Relaxed surfaces of GaPoZnAs (P3m1)

Miller indices refer to the conventional cell with roughly a = 4.2 Å, c = 7.1 Å. A slab's termination, or an adsorbate's site, needn't be the most stable one. Unless it was free, the lattice is the bulk crystal's, which may come from another functional.

A (11-20) slab (7 As, 7 Ga, 7 Po and 7 Zn atoms), relaxed in r2SCAN:
28
Lattice="7.0745 0 0 0 7.2618 0 0 0 26.8778" pbc="T T F"
Po 2.715 5.006 6.687
As 6.413 2.375 7.215
Zn 4.111 2.907 7.574
Ga 0.309 4.477 7.84
Zn 3.853 5.952 8.992
Po 2.737 1.174 9.101
Ga 7.008 1.255 9.323
As 6.297 6.072 9.35
Po 2.728 4.836 11.244
Zn 3.838 2.36 11.274
As 6.284 2.401 11.403
Ga 7.008 4.808 11.408
Po 2.719 1.194 13.439
Ga 7.019 1.189 13.439
Zn 3.835 5.999 13.439
As 6.282 6.041 13.439
As 6.284 2.401 15.474
Ga 7.008 4.808 15.47
Zn 3.838 2.36 15.604
Po 2.728 4.836 15.633
As 6.297 6.072 17.528
Ga 7.008 1.255 17.555
Po 2.737 1.174 17.777
Zn 3.853 5.952 17.886
Ga 0.309 4.477 19.038
Zn 4.111 2.907 19.304
As 6.413 2.375 19.663
Po 2.715 5.006 20.191

A (10-10) slab (4 As, 4 Ga, 4 Po and 4 Zn atoms), relaxed in r2SCAN with the first 8 atoms held:
16
Lattice="4.1926 0 0 0 7.0745 0 0 0 26.403" pbc="T T F"
Po 0 2.762 10.781
Ga 0 7.063 10.781
Zn 2.096 3.911 11.991
As 2.096 6.342 11.991
Po 2.096 2.762 14.412
Ga 2.096 7.063 14.412
Zn 0 3.911 15.622
As 0 6.342 15.622
Po 2.096 2.818 6.718
Ga 2.096 0.394 7.829
Zn 0 3.723 8.246
As 0 6.278 8.393
Ga 0 7.009 18.039
Po 0 2.801 18.146
Zn 2.096 4.342 18.744
As 2.096 6.612 19.301
